Relaxed structures from a DFT study of Mo on Au's site in Au (Fm-3m)

They can include metastable forms and reference structures, such as a clean host or a free molecule. Learned potentials proposed many of the starting structures, and made any amorphous part.

A periodic cell (Au215Mo, net moment 3.4 μB), relaxed in r2SCAN:
216
Lattice="0 12.3734 12.3734 12.3734 0 12.3734 12.3734 12.3734 0" pbc="T T T"
Mo 0 0 0
Au 2.048 2.048 0
Au 4.121 4.121 0
Au 6.187 6.187 0
Au 8.252 8.252 0
Au 10.326 10.326 0
Au 2.048 0 2.048
Au 0 2.048 2.048
Au 12.373 10.326 2.048
Au 10.326 12.373 2.048
Au 4.124 2.062 2.062
Au 2.062 4.124 2.062
Au 6.187 4.125 2.062
Au 4.125 6.187 2.062
Au 8.248 6.187 2.062
Au 6.187 8.248 2.062
Au 10.311 8.25 2.062
Au 8.25 10.311 2.062
Au 4.121 0 4.121
Au 2.062 2.062 4.124
Au 6.187 2.062 4.125
Au 0 4.121 4.121
Au 4.125 4.125 4.125
Au 8.249 4.124 4.124
Au 2.062 6.187 4.125
Au 6.187 6.187 4.125
Au 10.311 6.187 4.125
Au 4.124 8.249 4.124
Au 8.249 8.249 4.125
Au 12.373 8.252 4.121
Au 6.187 10.311 4.125
Au 10.311 10.311 4.124
Au 14.436 10.311 4.124
Au 8.252 12.373 4.121
Au 12.373 12.373 4.146
Au 10.311 14.436 4.124
Au 6.187 0 6.187
Au 4.125 2.062 6.187
Au 8.248 2.062 6.187
Au 2.062 4.125 6.187
Au 6.187 4.125 6.187
Au 10.311 4.125 6.187
Au 0 6.187 6.187
Au 4.125 6.187 6.187
Au 8.249 6.187 6.187
Au 12.373 6.187 6.187
Au 2.062 8.248 6.187
Au 6.187 8.249 6.187
Au 10.311 8.248 6.187
Au 14.436 8.248 6.187
Au 4.125 10.311 6.187
Au 8.248 10.311 6.187
Au 12.373 10.308 6.189
Au 16.499 10.311 6.187
Au 6.187 12.373 6.187
Au 10.308 12.373 6.189
Au 14.439 12.373 6.189
Au 8.248 14.436 6.187
Au 12.373 14.439 6.189
Au 10.311 16.499 6.187
Au 6.187 2.062 8.248
Au 10.311 2.062 8.25
Au 4.124 4.124 8.249
Au 8.249 4.125 8.249
Au 2.062 6.187 8.248
Au 6.187 6.187 8.249
Au 10.311 6.187 8.248
Au 14.436 6.187 8.248
Au 4.125 8.249 8.249
Au 8.249 8.249 8.249
Au 12.373 8.249 8.249
Au 16.498 8.249 8.249
Au 2.062 10.311 8.25
Au 6.187 10.311 8.248
Au 10.311 10.311 8.25
Au 14.435 10.311 8.25
Au 18.56 10.311 8.248
Au 8.249 12.373 8.249
Au 12.373 12.373 8.249
Au 16.498 12.373 8.249
Au 6.187 14.436 8.248
Au 10.311 14.435 8.25
Au 14.435 14.435 8.25
Au 8.249 16.498 8.249
Au 12.373 16.498 8.249
Au 10.311 18.56 8.248
Au 8.252 0 8.252
Au 12.373 4.121 8.252
Au 0 8.252 8.252
Au 4.121 12.373 8.252
Au 10.326 0 10.326
Au 12.373 2.048 10.326
Au 8.25 2.062 10.311
Au 6.187 4.125 10.311
Au 10.311 4.124 10.311
Au 14.436 4.124 10.311
Au 4.125 6.187 10.311
Au 8.248 6.187 10.311
Au 12.373 6.189 10.308
Au 16.499 6.187 10.311
Au 2.062 8.25 10.311
Au 6.187 8.248 10.311
Au 10.311 8.25 10.311
Au 14.435 8.25 10.311
Au 18.56 8.248 10.311
Au 0 10.326 10.326
Au 4.124 10.311 10.311
Au 8.25 10.311 10.311
Au 12.373 10.311 10.311
Au 16.497 10.311 10.311
Au 20.623 10.311 10.311
Au 2.048 12.373 10.326
Au 6.189 12.373 10.308
Au 10.311 12.373 10.311
Au 14.435 12.373 10.311
Au 18.558 12.373 10.308
Au 4.124 14.436 10.311
Au 8.25 14.435 10.311
Au 12.373 14.435 10.311
Au 16.497 14.435 10.311
Au 6.187 16.499 10.311
Au 10.311 16.497 10.311
Au 14.435 16.497 10.311
Au 8.248 18.56 10.311
Au 12.373 18.558 10.308
Au 10.311 20.623 10.311
Au 10.326 2.048 12.373
Au 8.252 4.121 12.373
Au 12.373 4.146 12.373
Au 6.187 6.187 12.373
Au 10.308 6.189 12.373
Au 14.439 6.189 12.373
Au 8.249 8.249 12.373
Au 12.373 8.249 12.373
Au 16.498 8.249 12.373
Au 4.121 8.252 12.373
Au 2.048 10.326 12.373
Au 6.189 10.308 12.373
Au 10.311 10.311 12.373
Au 14.435 10.311 12.373
Au 18.558 10.308 12.373
Au 4.146 12.373 12.373
Au 8.249 12.373 12.373
Au 12.373 12.373 12.373
Au 16.498 12.373 12.373
Au 20.601 12.373 12.373
Au 6.189 14.439 12.373
Au 10.311 14.435 12.373
Au 14.435 14.435 12.373
Au 18.558 14.439 12.373
Au 8.249 16.498 12.373
Au 12.373 16.498 12.373
Au 16.498 16.498 12.373
Au 10.308 18.558 12.373
Au 14.439 18.558 12.373
Au 12.373 20.601 12.373
Au 10.311 4.124 14.436
Au 8.248 6.187 14.436
Au 12.373 6.189 14.439
Au 6.187 8.248 14.436
Au 10.311 8.25 14.435
Au 14.435 8.25 14.435
Au 4.124 10.311 14.436
Au 8.25 10.311 14.435
Au 12.373 10.311 14.435
Au 16.497 10.311 14.435
Au 6.189 12.373 14.439
Au 10.311 12.373 14.435
Au 14.435 12.373 14.435
Au 18.558 12.373 14.439
Au 8.25 14.435 14.435
Au 12.373 14.435 14.435
Au 16.497 14.435 14.435
Au 20.623 14.436 14.436
Au 10.311 16.497 14.435
Au 14.435 16.497 14.435
Au 18.56 16.499 14.436
Au 12.373 18.558 14.439
Au 16.499 18.56 14.436
Au 14.436 20.623 14.436
Au 10.311 6.187 16.499
Au 8.249 8.249 16.498
Au 12.373 8.249 16.498
Au 6.187 10.311 16.499
Au 10.311 10.311 16.497
Au 14.435 10.311 16.497
Au 8.249 12.373 16.498
Au 12.373 12.373 16.498
Au 16.498 12.373 16.498
Au 10.311 14.435 16.497
Au 14.435 14.435 16.497
Au 18.56 14.436 16.499
Au 12.373 16.498 16.498
Au 16.498 16.498 16.498
Au 20.622 16.498 16.498
Au 14.436 18.56 16.499
Au 18.56 18.56 16.498
Au 16.498 20.622 16.498
Au 10.311 8.248 18.56
Au 8.248 10.311 18.56
Au 12.373 10.308 18.558
Au 10.308 12.373 18.558
Au 14.439 12.373 18.558
Au 12.373 14.439 18.558
Au 16.499 14.436 18.56
Au 14.436 16.499 18.56
Au 18.56 16.498 18.56
Au 16.498 18.56 18.56
Au 20.622 18.56 18.56
Au 18.56 20.622 18.56
Au 10.311 10.311 20.623
Au 12.373 12.373 20.601
Au 14.436 14.436 20.623
Au 16.498 16.498 20.622
Au 18.56 18.56 20.622
Au 20.622 20.622 20.622
